Relaxed point defects in GaSeSiAs (P-6m2)

Each is one defect in a periodic cell, named by the atoms that it adds and removes. Nearby atoms may have rearranged, and its site needn't be the most stable one. Unless it was free, the lattice is the bulk crystal's, which may come from another functional.

One Ga vacancy (As14Ga13Se14Si14, charge -1), relaxed in r2SCAN+rVV10:
55
Lattice="7.4008 6.4093 0 -1.8502 9.6139 0 0 0 16.0078" pbc="T T T"
Ga 1.905 3.27 1.209
Ga 0.027 6.341 1.214
Ga 3.625 6.426 1.207
Ga 1.91 9.645 1.209
Ga 5.494 9.646 1.209
Ga 3.72 12.768 1.209
Se 0.022 1.927 1.934
Se 5.731 5.47 1.942
Se -0.159 8.643 1.957
Se 1.876 11.769 2.45
Se 1.863 5.343 2.506
Se 3.695 8.533 2.462
Se 5.576 11.743 2.464
As 1.826 3.199 5.748
As -0.015 6.416 5.75
As 7.386 6.406 5.719
As 1.833 9.613 5.745
As 5.542 9.611 5.747
As 3.685 12.822 5.747
As 3.69 6.405 5.751
Si -0.002 2.117 6.826
Si 1.849 5.333 6.825
Si 5.559 5.339 6.825
Si -0.006 8.549 6.825
Si 3.701 8.541 6.824
Si 1.847 11.746 6.824
Si 5.55 11.745 6.824
Si -0.002 2.117 9.181
Si 1.85 5.335 9.181
Si 5.563 5.341 9.18
Si -0.013 8.548 9.18
Si 3.699 8.538 9.181
Si 1.848 11.744 9.182
Si 5.551 11.747 9.181
As 1.828 3.199 10.256
As -0.014 6.417 10.256
As 3.694 6.403 10.256
As 7.385 6.409 10.292
As 1.828 9.609 10.258
As 5.54 9.61 10.257
As 3.685 12.824 10.258
Se 1.863 5.35 13.498
Se 3.693 8.536 13.542
Se 5.573 11.747 13.54
Se 1.876 11.771 13.556
Se 0.021 1.936 14.058
Se 5.732 5.476 14.063
Se -0.161 8.646 14.054
Ga 1.904 3.273 14.791
Ga 0.025 6.341 14.792
Ga 3.626 6.429 14.798
Ga 1.91 9.647 14.797
Ga 5.495 9.648 14.792
Ga 3.719 12.772 14.796
Ga 7.39 6.429 16.005

One Ga vacancy (As14Ga13Se14Si14, charge -3), relaxed in r2SCAN+rVV10:
55
Lattice="7.4008 6.4093 0 -1.8502 9.6139 0 0 0 16.0078" pbc="T T T"
Ga -1.843 9.606 0.004
Ga 1.807 3.191 1.22
Ga 3.732 6.368 1.219
Ga 0.021 6.483 1.222
Ga 1.82 9.57 1.219
Ga 5.627 9.606 1.217
Ga 3.678 12.877 1.216
Se 0.022 2.064 2.324
Se 5.629 5.39 2.3
Se 1.854 5.339 2.404
Se 3.743 8.546 2.369
Se -0.023 8.582 2.363
Se 1.857 11.735 2.383
Se 5.56 11.776 2.368
As 1.827 3.202 5.727
As -0.019 6.413 5.734
As 3.682 6.408 5.736
As 7.383 6.412 5.727
As 1.829 9.615 5.73
As 5.532 9.613 5.733
As 3.679 12.822 5.732
Si -0.005 2.132 6.823
Si 1.845 5.333 6.823
Si 5.551 5.339 6.823
Si -0.005 8.545 6.823
Si 3.693 8.543 6.824
Si 1.844 11.747 6.824
Si 5.545 11.746 6.825
Si -0.008 2.13 9.184
Si 1.846 5.34 9.183
Si 5.546 5.336 9.184
Si -0.004 8.543 9.184
Si 3.695 8.54 9.182
Si 1.847 11.749 9.183
Si 5.546 11.747 9.183
As 1.826 3.206 10.272
As -0.02 6.412 10.276
As 3.684 6.409 10.276
As 7.381 6.407 10.276
As 1.832 9.614 10.273
As 5.53 9.614 10.275
As 3.681 12.821 10.279
Se 1.854 5.341 13.598
Se 3.743 8.546 13.631
Se -0.021 8.581 13.639
Se 1.86 11.736 13.621
Se 5.558 11.774 13.633
Se 0.022 2.065 13.679
Se 5.63 5.391 13.702
Ga 1.807 3.192 14.781
Ga 3.733 6.369 14.783
Ga 0.019 6.483 14.78
Ga 1.821 9.57 14.783
Ga 5.626 9.606 14.786
Ga 3.68 12.879 14.788

One Si vacancy (As14Ga14Se14Si13, charge -2), loosely relaxed in r2SCAN+rVV10:
55
Lattice="7.4008 6.4093 0 -1.8502 9.6139 0 0 0 16.0078" pbc="T T T"
Ga 0.02 0.03 1.23
Ga 1.862 3.207 1.23
Ga 0.016 6.425 1.23
Ga 3.717 6.421 1.231
Ga 1.874 9.624 1.232
Ga 5.583 9.617 1.242
Ga 3.721 12.835 1.233
Se 1.875 5.347 2.42
Se 5.584 5.361 2.424
Se 0.023 8.562 2.423
Se 3.732 8.557 2.43
Se 1.878 11.763 2.424
Se 5.578 11.76 2.424
Se 0.034 2.149 2.455
As 3.654 12.828 5.75
As -0.044 6.409 5.775
As 3.652 6.398 5.782
As 1.798 9.64 5.768
As 5.675 9.505 6.007
As -0.038 0.279 6.142
As 1.582 3.066 6.146
Si 5.545 5.337 6.848
Si -0.037 8.543 6.847
Si 3.682 8.562 6.808
Si 5.507 11.718 6.808
Si 1.819 11.771 6.847
Si 1.82 5.323 6.858
Si 0.027 2.082 8.086
Si 1.84 5.312 9.214
Si 5.568 5.319 9.219
Si -0.013 8.533 9.208
Si 3.704 8.543 9.172
Si 5.53 11.72 9.175
Si 1.842 11.758 9.204
As 5.734 9.476 9.936
As -0.009 0.234 9.976
As 1.645 3.065 9.976
As -0.04 6.394 10.266
As 3.677 6.407 10.262
As 1.847 9.616 10.268
As 3.688 12.794 10.296
Se 0.029 2.151 13.587
Se 1.879 5.347 13.617
Se 5.584 5.359 13.612
Se 0.023 8.561 13.613
Se 3.739 8.563 13.615
Se 1.881 11.763 13.616
Se 5.579 11.753 13.621
Ga 0.019 0.029 14.805
Ga 1.861 3.205 14.804
Ga 0.019 6.424 14.805
Ga 3.72 6.422 14.805
Ga 1.872 9.623 14.805
Ga 5.585 9.617 14.815
Ga 3.723 12.835 14.808

One Si vacancy (As14Ga14Se14Si13, charge -1, atomic moments summing to 0.5 μB), loosely relaxed in r2SCAN+rVV10:
55
Lattice="7.4008 6.4093 0 -1.8502 9.6139 0 0 0 16.0078" pbc="T T T"
Ga 0.024 0.031 1.231
Ga 1.865 3.21 1.232
Ga 0.022 6.428 1.232
Ga 3.722 6.425 1.233
Ga 1.878 9.625 1.233
Ga 5.587 9.619 1.235
Ga 3.726 12.837 1.235
Se 0.035 2.151 2.448
Se 1.88 5.349 2.421
Se 5.588 5.363 2.423
Se 0.028 8.565 2.423
Se 3.739 8.561 2.427
Se 1.882 11.764 2.42
Se 5.584 11.759 2.421
As 3.667 12.816 5.721
As -0.05 6.397 5.761
As 3.658 6.383 5.767
As 1.833 9.625 5.76
As -0.016 0.264 6.138
As 1.606 3.042 6.123
As 5.693 9.484 6.058
Si 5.537 5.321 6.846
Si 3.678 8.533 6.838
Si 5.504 11.727 6.836
Si 1.815 5.321 6.853
Si 0 8.532 6.85
Si 1.845 11.756 6.851
Si -0.078 2.204 8.029
Si 1.819 5.319 9.2
Si 5.542 5.318 9.203
Si 0.006 8.53 9.197
Si 3.68 8.529 9.196
Si 5.511 11.729 9.201
Si 1.85 11.758 9.198
As -0.008 0.257 9.916
As 1.619 3.043 9.942
As 5.703 9.478 9.967
As -0.048 6.395 10.287
As 3.664 6.385 10.28
As 1.842 9.623 10.283
As 3.676 12.812 10.327
Se 0.034 2.152 13.594
Se 1.883 5.347 13.619
Se 5.588 5.361 13.618
Se 0.027 8.563 13.618
Se 3.739 8.564 13.615
Se 1.884 11.765 13.622
Se 5.582 11.758 13.621
Ga 0.024 0.031 14.808
Ga 1.865 3.208 14.808
Ga 0.023 6.425 14.805
Ga 3.723 6.426 14.804
Ga 1.876 9.625 14.806
Ga 5.587 9.62 14.809
Ga 3.727 12.837 14.809

One As vacancy (As13Ga14Se14Si14, charge +1), loosely relaxed in r2SCAN+rVV10:
55
Lattice="7.4008 6.4093 0 -1.8502 9.6139 0 0 0 16.0078" pbc="T T T"
Ga 1.88 3.221 1.218
Ga 0.031 6.43 1.22
Ga 3.735 6.424 1.223
Ga -1.818 9.629 1.205
Ga 1.881 9.624 1.222
Ga 5.586 9.619 1.22
Ga 3.738 12.84 1.221
Se 0.044 2.14 2.406
Se 1.888 5.358 2.407
Se 5.6 5.361 2.412
Se 0.032 8.566 2.409
Se 3.74 8.561 2.413
Se 1.893 11.766 2.401
Se 5.592 11.758 2.406
As 1.773 3.166 5.706
As 3.677 6.318 5.743
As -0.13 6.556 5.706
As 5.64 9.412 5.735
As 1.796 9.664 5.695
As 3.75 12.792 5.692
Si 1.7 5.358 6.795
Si 3.665 8.511 6.806
Si -0.247 8.909 6.833
Si 5.6 11.657 6.791
Si 1.839 11.798 6.781
Si 0.145 1.839 6.858
Si 5.337 5.145 6.959
Si 5.552 11.727 9.143
Si 1.838 11.767 9.145
Si 0.001 2.069 9.207
Si 1.8 5.343 9.151
Si 3.668 8.543 9.158
Si -0.061 8.603 9.181
Si 5.566 5.349 9.287
As 1.824 3.213 10.231
As -0.044 6.44 10.217
As 3.636 6.41 10.233
As 1.815 9.64 10.232
As 5.53 9.599 10.214
As 3.688 12.778 10.24
As 7.375 6.414 10.391
Se 0.045 2.155 13.605
Se 1.891 5.358 13.607
Se 5.586 5.355 13.608
Se 0.041 8.559 13.606
Se 3.742 8.563 13.604
Se 1.896 11.762 13.614
Se 5.592 11.764 13.611
Ga 1.885 3.221 14.794
Ga 0.032 6.426 14.796
Ga 3.732 6.428 14.796
Ga -1.819 9.63 14.786
Ga 1.883 9.624 14.796
Ga 5.586 9.627 14.795
Ga 3.734 12.835 14.799

One As vacancy (As13Ga14Se14Si14, charge -1), relaxed in r2SCAN+rVV10:
55
Lattice="7.4008 6.4093 0 -1.8502 9.6139 0 0 0 16.0078" pbc="T T T"
Ga 0.016 0.014 1.209
Ga 1.868 3.205 1.239
Ga 0.007 6.412 1.231
Ga 3.709 6.42 1.23
Ga 1.868 9.623 1.232
Ga 5.564 9.619 1.237
Ga 3.725 12.833 1.234
Se 0.022 2.134 2.423
Se 1.869 5.346 2.421
Se 5.581 5.363 2.414
Se 0.015 8.556 2.411
Se 3.722 8.552 2.424
Se 1.885 11.76 2.422
Se 5.573 11.754 2.431
As 1.863 9.735 5.746
As 1.679 3.044 5.769
As 3.613 6.394 5.764
As -0.085 6.592 5.777
As 5.618 9.477 5.807
As 3.787 13.058 5.774
Si -0.009 1.311 6.8
Si 1.713 5.304 6.784
Si 5.665 5.72 6.836
Si 3.666 8.573 6.778
Si 5.56 11.743 6.775
Si 1.882 11.91 6.751
Si -0.113 8.922 6.858
Si -0.01 1.942 9.101
Si 1.819 5.299 9.128
Si 3.663 8.526 9.138
Si 5.555 11.719 9.126
Si 1.864 11.761 9.11
Si 5.579 5.366 9.193
Si -0.002 8.567 9.203
As 1.793 3.138 10.146
As -0.015 6.391 10.218
As 3.651 6.389 10.222
As 5.562 9.549 10.153
As 1.85 9.648 10.247
As 3.695 12.81 10.206
As 5.538 15.971 10.402
Se 0.026 2.146 13.612
Se 1.87 5.341 13.622
Se 5.567 5.349 13.616
Se 0.031 8.548 13.616
Se 3.729 8.557 13.612
Se 1.877 11.757 13.62
Se 5.569 11.752 13.616
Ga 1.866 3.204 14.814
Ga 0.009 6.412 14.807
Ga 3.71 6.421 14.806
Ga -1.833 9.622 14.791
Ga 1.87 9.619 14.807
Ga 5.569 9.617 14.81
Ga 3.717 12.829 14.81

One Se vacancy (As14Ga14Se13Si14, charge -2), loosely relaxed in r2SCAN+rVV10:
55
Lattice="7.4008 6.4093 0 -1.8502 9.6139 0 0 0 16.0078" pbc="T T T"
Ga 0.336 0.333 1.259
Ga 1.141 2.76 1.288
Ga 0.035 6.379 1.272
Ga 3.717 6.365 1.255
Ga 5.994 9.635 1.252
Ga 2.04 9.654 1.298
Ga 3.738 12.932 1.255
Se 5.752 5.523 2.338
Se 1.79 11.852 2.304
Se 1.838 5.149 2.351
Se 0.156 8.527 2.411
Se 3.935 8.526 2.372
Se 5.537 11.804 2.437
As 1.817 3.202 5.723
As -0.024 6.421 5.718
As 3.675 6.414 5.711
As 7.381 6.426 5.732
As 1.841 9.624 5.713
As 5.543 9.617 5.728
As 3.677 12.832 5.711
Si -0.007 2.141 6.832
Si 1.84 5.344 6.795
Si 5.542 5.35 6.801
Si 3.701 8.547 6.797
Si 0.002 8.556 6.798
Si 1.842 11.758 6.792
Si 5.542 11.759 6.801
Si 1.834 11.759 9.147
Si -0.008 2.144 9.182
Si 1.841 5.349 9.15
Si 5.541 5.351 9.155
Si 3.69 8.55 9.153
Si -0.006 8.554 9.152
Si 5.541 11.764 9.156
As 1.834 3.222 10.248
As -0.024 6.423 10.237
As 3.672 6.419 10.238
As 7.379 6.412 10.245
As 1.825 9.628 10.232
As 5.519 9.63 10.24
As 3.671 12.828 10.233
Se -0.066 2.087 13.492
Se 5.519 5.327 13.607
Se 0.025 8.525 13.642
Se 3.638 8.497 13.565
Se 5.526 11.762 13.578
Se 1.81 5.257 13.692
Se 1.813 11.753 13.731
Ga -0.045 6.387 14.841
Ga 3.66 6.384 14.819
Ga 7.388 6.412 14.826
Ga 5.492 9.585 14.81
Ga 3.707 12.834 14.834
Ga 1.672 3.102 14.916
Ga 1.872 9.584 14.865

One Se vacancy (As14Ga14Se13Si14, charge -1, atomic moments summing to 0.6 μB), relaxed in r2SCAN+rVV10:
55
Lattice="7.4008 6.4093 0 -1.8502 9.6139 0 0 0 16.0078" pbc="T T T"
Ga 0.227 0.332 1.226
Ga 1.277 2.826 1.263
Ga 3.69 6.332 1.266
Ga -0.003 6.418 1.27
Ga 5.934 9.549 1.261
Ga 1.991 9.649 1.294
Ga 3.717 12.909 1.257
Se 1.762 11.845 2.335
Se 1.786 5.164 2.361
Se 5.727 5.505 2.366
Se 3.88 8.506 2.381
Se 0.084 8.582 2.417
Se 5.535 11.75 2.413
As 1.814 3.203 5.73
As -0.027 6.419 5.72
As 3.676 6.415 5.715
As 7.378 6.428 5.729
As 1.834 9.623 5.716
As 5.539 9.616 5.721
As 3.676 12.828 5.715
Si -0.013 2.138 6.828
Si 1.838 5.344 6.795
Si 5.541 5.344 6.799
Si 3.697 8.547 6.795
Si -0.005 8.553 6.798
Si 1.842 11.754 6.797
Si 5.539 11.752 6.797
Si -0.007 2.141 9.18
Si 1.84 5.34 9.151
Si 5.538 5.342 9.154
Si -0.006 8.547 9.153
Si 3.686 8.546 9.152
Si 1.837 11.751 9.153
Si 5.539 11.758 9.153
As 1.834 3.217 10.249
As -0.022 6.416 10.233
As 3.673 6.415 10.233
As 7.377 6.407 10.237
As 1.826 9.622 10.238
As 5.516 9.626 10.233
As 3.672 12.823 10.235
Se -0.024 2.108 13.461
Se 5.555 5.334 13.618
Se 0.043 8.546 13.639
Se 3.694 8.508 13.637
Se 5.551 11.748 13.631
Se 1.827 5.3 13.678
Se 1.839 11.76 13.711
Ga 0.011 0.036 14.787
Ga -0.021 6.417 14.844
Ga 3.689 6.367 14.837
Ga 5.583 9.568 14.8
Ga 3.715 12.837 14.839
Ga 1.719 3.134 14.861
Ga 1.883 9.603 14.865

One interstitial Ga atom (As14Ga15Se14Si14, charge +3), relaxed in r2SCAN+rVV10:
57
Lattice="7.4008 6.4093 0 -1.8502 9.6139 0 0 0 16.0078" pbc="T T T"
Ga 1.874 3.269 1.034
Ga 7.361 6.396 1.022
Ga 1.917 9.603 1.034
Ga 3.706 6.428 1.141
Ga 0.022 6.334 1.156
Ga 5.474 9.655 1.154
Ga 3.768 12.877 1.161
Se 0.053 2.125 2.213
Se 0.017 8.603 2.218
Se 5.582 5.385 2.347
Se 1.828 11.733 2.252
Se 1.887 5.324 2.354
Se 3.683 8.556 2.368
Se 5.569 11.761 2.383
Ga -0.013 10.666 4.057
As -0.047 6.427 5.807
As 3.676 6.406 5.753
As 5.568 9.617 5.791
As 3.668 12.778 5.81
As 0.024 0.026 5.949
As 1.827 3.141 5.967
As 1.79 9.635 5.97
Si 5.505 5.306 6.851
Si 1.838 5.378 6.857
Si 3.747 8.52 6.857
Si 5.543 11.738 6.907
Si -0.053 2.145 7.002
Si -0.013 8.494 6.999
Si 1.877 11.76 7.004
Si 1.835 5.306 9.241
Si 5.56 5.341 9.24
Si 3.681 8.546 9.24
Si -0.019 8.532 9.349
Si 5.543 11.734 9.268
Si -0.018 2.131 9.354
Si 1.841 11.734 9.357
As -0.012 6.374 10.336
As 3.674 6.396 10.259
As 5.493 9.613 10.349
As 3.695 12.84 10.324
As 1.826 3.218 10.368
As 7.357 6.396 10.371
As 1.841 9.585 10.363
Se 0.015 2.163 13.508
Se 5.545 5.327 13.511
Se 1.869 5.381 13.508
Se 0.023 8.539 13.501
Se 3.753 8.542 13.5
Se 1.893 11.763 13.49
Se 5.576 11.766 13.577
Ga 0 0.005 14.617
Ga 1.88 3.23 14.627
Ga 1.883 9.616 14.624
Ga 0.028 6.436 14.715
Ga 3.711 6.425 14.712
Ga 5.566 9.609 14.713
Ga 3.695 12.825 14.717

One interstitial Ga atom (As14Ga15Se14Si14, charge -1), relaxed in r2SCAN+rVV10:
57
Lattice="7.4008 6.4093 0 -1.8502 9.6139 0 0 0 16.0078" pbc="T T T"
Ga 1.864 3.186 1.136
Ga -0.001 6.329 1.109
Ga 1.883 9.58 1.13
Ga 5.49 9.61 1.119
Ga 3.792 12.766 1.099
Ga 5.519 15.972 1.125
Ga 3.725 6.385 1.152
Se -0.001 2.108 2.299
Se 1.872 5.311 2.325
Se 5.559 5.295 2.338
Se 0.011 8.485 2.28
Se 1.887 11.722 2.304
Se 3.698 8.521 2.363
Se 5.595 11.724 2.368
Ga -0.002 10.678 4.149
As -0.022 6.424 5.841
As 3.645 6.441 5.777
As 5.585 9.642 5.791
As 3.678 12.842 5.831
As 1.84 3.197 5.939
As 7.371 6.41 5.917
As 1.836 9.628 5.912
Si -0.045 2.156 6.94
Si 1.857 5.4 6.9
Si 5.421 5.368 6.91
Si -0.008 8.549 6.915
Si 3.833 8.535 6.899
Si 1.895 11.782 6.941
Si 5.54 11.771 6.884
Si 1.871 5.346 9.239
Si 5.485 5.34 9.231
Si 3.759 8.526 9.227
Si 5.54 11.757 9.233
Si -0.029 2.141 9.267
Si -0.005 8.547 9.252
Si 1.867 11.754 9.269
As 1.837 3.198 10.302
As -0.014 6.399 10.284
As 3.678 6.421 10.336
As 7.359 6.393 10.282
As 1.851 9.593 10.275
As 5.532 9.636 10.324
As 3.694 12.829 10.318
Se 5.567 11.771 13.443
Se 1.87 5.347 13.544
Se 5.548 5.383 13.49
Se 3.694 8.547 13.512
Se -0.002 2.166 13.563
Se 0.003 8.567 13.551
Se 1.88 11.767 13.557
Ga 1.86 3.212 14.723
Ga -0.021 6.405 14.689
Ga 3.712 6.429 14.727
Ga 7.374 6.424 14.713
Ga 1.868 9.626 14.719
Ga 5.498 9.679 14.703
Ga 3.77 12.867 14.688

One interstitial Ga atom (As14Ga15Se14Si14, charge +2, atomic moments summing to 0.6 μB), relaxed in r2SCAN+rVV10:
57
Lattice="7.4008 6.4093 0 -1.8502 9.6139 0 0 0 16.0078" pbc="T T T"
Ga 1.871 3.254 1.073
Ga 0.022 6.327 1.138
Ga 7.369 6.399 1.064
Ga 1.902 9.601 1.073
Ga 5.476 9.656 1.142
Ga 3.776 12.874 1.144
Ga 3.712 6.418 1.152
Se 0.023 2.14 2.243
Se 0.015 8.557 2.238
Se 1.864 11.748 2.266
Se 1.884 5.328 2.36
Se 5.581 5.369 2.36
Se 3.694 8.551 2.368
Se 5.571 11.759 2.376
Ga -0.011 10.662 4.068
As -0.041 6.427 5.8
As 3.674 6.405 5.768
As 5.554 9.622 5.797
As 3.666 12.794 5.795
As 1.825 3.185 5.928
As 7.394 6.423 5.919
As 1.814 9.624 5.925
Si 5.494 5.306 6.875
Si 1.834 5.39 6.88
Si 3.749 8.516 6.878
Si 5.537 11.751 6.894
Si -0.04 2.146 6.966
Si -0.013 8.508 6.965
Si 1.867 11.761 6.963
Si 1.839 5.324 9.247
Si 5.54 5.33 9.243
Si 3.694 8.538 9.245
Si -0.021 2.131 9.315
Si -0.017 8.533 9.313
Si 1.846 11.735 9.313
Si 5.542 11.73 9.252
As 1.827 3.21 10.34
As -0.022 6.384 10.328
As 3.676 6.403 10.294
As 7.356 6.397 10.344
As 1.839 9.59 10.341
As 5.506 9.613 10.346
As 3.694 12.823 10.323
Se 0.018 2.158 13.523
Se 5.554 5.343 13.52
Se 1.875 5.368 13.52
Se 0.024 8.547 13.518
Se 3.741 8.545 13.511
Se 1.891 11.76 13.517
Se 5.576 11.76 13.55
Ga 0.004 0.007 14.658
Ga 1.875 3.224 14.664
Ga 0.023 6.425 14.707
Ga 3.713 6.425 14.723
Ga 1.881 9.614 14.663
Ga 5.561 9.618 14.71
Ga 3.714 12.833 14.711

One interstitial Si atom (As14Ga14Se14Si15, charge +4), loosely relaxed in r2SCAN+rVV10:
57
Lattice="7.4008 6.4093 0 -1.8502 9.6139 0 0 0 16.0078" pbc="T T T"
Ga 1.664 3.327 1.14
Ga 1.861 9.392 1.137
Ga 3.904 12.936 1.143
Ga 0.025 0.033 1.213
Ga 0.008 6.418 1.236
Ga 3.724 6.392 1.214
Ga 5.537 9.621 1.213
Se 1.865 11.755 2.107
Se 0.006 2.153 2.438
Se 1.875 5.351 2.443
Se 5.587 5.353 2.433
Se 3.716 8.539 2.433
Se 0.013 8.56 2.443
Se 5.569 11.747 2.443
Si 1.828 11.737 4.439
As -0.047 6.4 5.626
As 3.644 6.438 5.62
As 7.332 6.36 5.629
As 5.565 9.603 5.622
As 1.937 3.126 5.962
As 1.808 9.751 5.988
As 3.542 12.73 5.991
Si -0.061 2.038 6.768
Si 1.831 5.415 6.772
Si 5.471 5.41 6.776
Si -0.101 8.496 6.781
Si 3.774 8.533 6.769
Si 5.592 11.674 6.79
Si 1.815 11.739 7.299
Si -0.009 2.126 9.16
Si 1.83 5.307 9.158
Si 5.525 5.297 9.165
Si -0.005 8.534 9.17
Si 3.671 8.54 9.154
Si 5.519 11.727 9.174
Si 1.825 11.735 9.594
As -0.034 6.394 10.197
As 3.666 6.394 10.184
As 7.365 6.395 10.186
As 5.51 9.586 10.212
As 1.717 3.252 10.36
As 1.824 9.487 10.363
As 3.761 12.858 10.37
Se 0.007 2.137 13.58
Se 1.874 5.371 13.589
Se 5.576 5.365 13.585
Se -0.001 8.54 13.588
Se 3.737 8.543 13.584
Se 5.587 11.743 13.59
Se 1.873 11.758 13.628
Ga 1.835 3.23 14.718
Ga 1.862 9.588 14.713
Ga 3.742 12.841 14.719
Ga 0.015 0.018 14.783
Ga 0.011 6.414 14.791
Ga 3.719 6.414 14.783
Ga 5.561 9.616 14.782

One interstitial Si atom (As14Ga14Se14Si15, charge -2), relaxed in r2SCAN+rVV10:
57
Lattice="7.4008 6.4093 0 -1.8502 9.6139 0 0 0 16.0078" pbc="T T T"
Ga -1.763 9.479 1.006
Ga 5.594 9.629 0.965
Ga 2.027 3.195 1.109
Ga 0.111 6.352 1.096
Ga 3.816 6.43 1.11
Ga 1.917 9.568 1.094
Ga 3.803 12.785 1.086
Si 0.089 2.082 1.706
Se 1.997 5.333 2.282
Se 5.635 5.283 2.261
Se 0.086 8.475 2.267
Se 3.795 8.573 2.263
Se 1.998 11.694 2.294
Se 5.66 11.72 2.253
Se 6.952 8.378 3.841
As 1.8 3.269 5.836
As -0.077 6.449 5.892
As 7.34 6.365 5.892
As 3.636 6.479 5.865
As 1.733 9.642 5.879
As 5.406 9.718 5.904
As 3.629 12.863 5.871
Si -0.07 2.171 6.85
Si 1.809 5.394 6.933
Si 1.793 11.79 6.931
Si 5.467 5.363 6.961
Si -0.049 8.546 7.009
Si 3.587 8.603 6.964
Si 5.478 11.83 6.991
Si -0.055 2.162 9.212
Si 1.797 5.363 9.272
Si 5.48 5.365 9.294
Si -0.035 8.561 9.332
Si 3.624 8.574 9.296
Si 1.795 11.779 9.273
Si 5.49 11.804 9.316
As 1.766 3.221 10.33
As 7.325 6.458 10.342
As 5.493 9.634 10.331
As -0.048 6.422 10.388
As 3.621 6.44 10.359
As 1.791 9.671 10.381
As 3.609 12.853 10.374
Se 5.558 5.3 13.428
Se 0.105 8.492 13.425
Se 3.722 8.509 13.414
Se 5.627 11.8 13.408
Se 1.937 5.32 13.479
Se 1.948 11.701 13.452
Se 0.08 2.113 13.606
Ga -1.795 9.464 14.62
Ga 5.503 9.669 14.594
Ga 2.011 3.207 14.711
Ga 0.075 6.377 14.667
Ga 3.768 6.411 14.678
Ga 1.901 9.584 14.665
Ga 3.761 12.799 14.661

One interstitial Si atom (As14Ga14Se14Si15, charge -4), loosely relaxed in r2SCAN+rVV10:
57
Lattice="7.4008 6.4093 0 -1.8502 9.6139 0 0 0 16.0078" pbc="T T T"
Ga 0.145 6.525 0.961
Ga 5.34 9.634 1.045
Ga 1.339 8.919 1.146
Ga 3.557 12.614 1.122
Ga 1.704 3.104 1.194
Ga 3.516 6.28 1.19
Ga 5.435 15.904 1.303
Se 3.498 8.48 2.25
Se 1.692 11.515 2.223
Se 5.569 11.784 2.183
Se -0.249 2.115 2.325
Se 5.358 5.183 2.305
Se 1.706 5.207 2.397
Se -0.371 8.588 2.954
Si -0.365 10.529 4.35
As 1.771 9.809 5.551
As 3.765 6.564 5.725
As 1.922 3.337 5.826
As 0.091 6.541 5.846
As 5.646 9.69 5.806
As 3.828 12.914 5.761
As -1.524 9.653 6.284
Si 5.595 5.5 6.74
Si 1.974 5.494 6.831
Si 1.973 11.841 6.765
Si 0.073 2.299 6.893
Si 3.766 8.65 6.892
Si 5.656 11.85 6.858
Si 1.149 8.206 7.187
Si 5.618 5.464 9.083
Si 1.98 11.814 9.126
Si 0.098 2.288 9.216
Si 1.971 5.493 9.159
Si 3.866 8.621 9.203
Si 0.195 8.658 9.217
Si 5.657 11.849 9.203
As 0.073 0.097 10.174
As 1.989 3.313 10.212
As 3.78 12.958 10.184
As 0.093 6.499 10.276
As 3.82 6.491 10.275
As 2.019 9.745 10.325
As 5.664 9.74 10.328
Se 5.253 11.623 13.314
Se 1.776 5.175 13.403
Se -0.222 8.389 13.514
Se -0.177 2.004 13.62
Se 5.409 5.281 13.634
Se 3.445 8.403 13.571
Se 1.645 11.631 13.576
Ga -0.207 6.08 14.598
Ga 5.293 9.578 14.647
Ga 3.539 12.691 14.706
Ga 1.655 3.145 14.761
Ga 3.47 6.284 14.768
Ga 1.572 9.488 14.789
Ga 5.448 15.874 14.849

One interstitial Si atom (As14Ga14Se14Si15, charge +3, atomic moments summing to 0.6 μB), relaxed in r2SCAN+rVV10:
57
Lattice="7.4008 6.4093 0 -1.8502 9.6139 0 0 0 16.0078" pbc="T T T"
Ga 1.688 3.302 1.09
Ga 1.871 9.363 1.081
Ga 3.91 12.918 1.093
Ga 0.017 6.395 1.219
Ga 3.735 6.377 1.195
Ga -1.818 9.628 1.194
Ga 5.551 9.598 1.19
Se 1.885 11.717 1.965
Se 0.027 2.139 2.407
Se 1.889 5.322 2.413
Se 5.595 5.328 2.408
Se 0.027 8.544 2.411
Se 3.722 8.524 2.402
Se 5.57 11.728 2.409
Si 1.802 11.812 4.377
As -0.049 6.414 5.696
As 3.633 6.433 5.683
As 7.328 6.404 5.691
As 5.545 9.622 5.695
As 1.851 3.164 5.987
As 1.801 9.748 5.964
As 3.589 12.764 5.984
Si 1.816 5.421 6.842
Si 5.483 5.421 6.825
Si -0.098 8.524 6.816
Si 3.743 8.545 6.81
Si -0.098 2.066 6.861
Si 5.594 11.697 6.863
Si 1.806 11.768 7.231
Si -0.034 2.12 9.231
Si 1.823 5.329 9.211
Si 5.523 5.326 9.201
Si -0.019 8.545 9.196
Si 3.667 8.552 9.192
Si 5.523 11.731 9.231
Si 1.82 11.748 9.533
As 3.664 6.413 10.243
As -0.038 6.415 10.254
As 7.365 6.389 10.261
As 5.499 9.595 10.281
As 1.732 3.247 10.37
As 1.81 9.524 10.359
As 3.731 12.863 10.37
Se 0.007 2.12 13.55
Se 3.75 8.521 13.548
Se 1.88 5.37 13.557
Se 5.585 5.359 13.555
Se -0.005 8.517 13.554
Se 1.883 11.741 13.611
Se 5.609 11.724 13.554
Ga 1.833 3.226 14.678
Ga 1.867 9.554 14.67
Ga 3.768 12.831 14.679
Ga 0.019 6.4 14.775
Ga 3.728 6.399 14.762
Ga -1.827 9.617 14.761
Ga 5.565 9.603 14.757
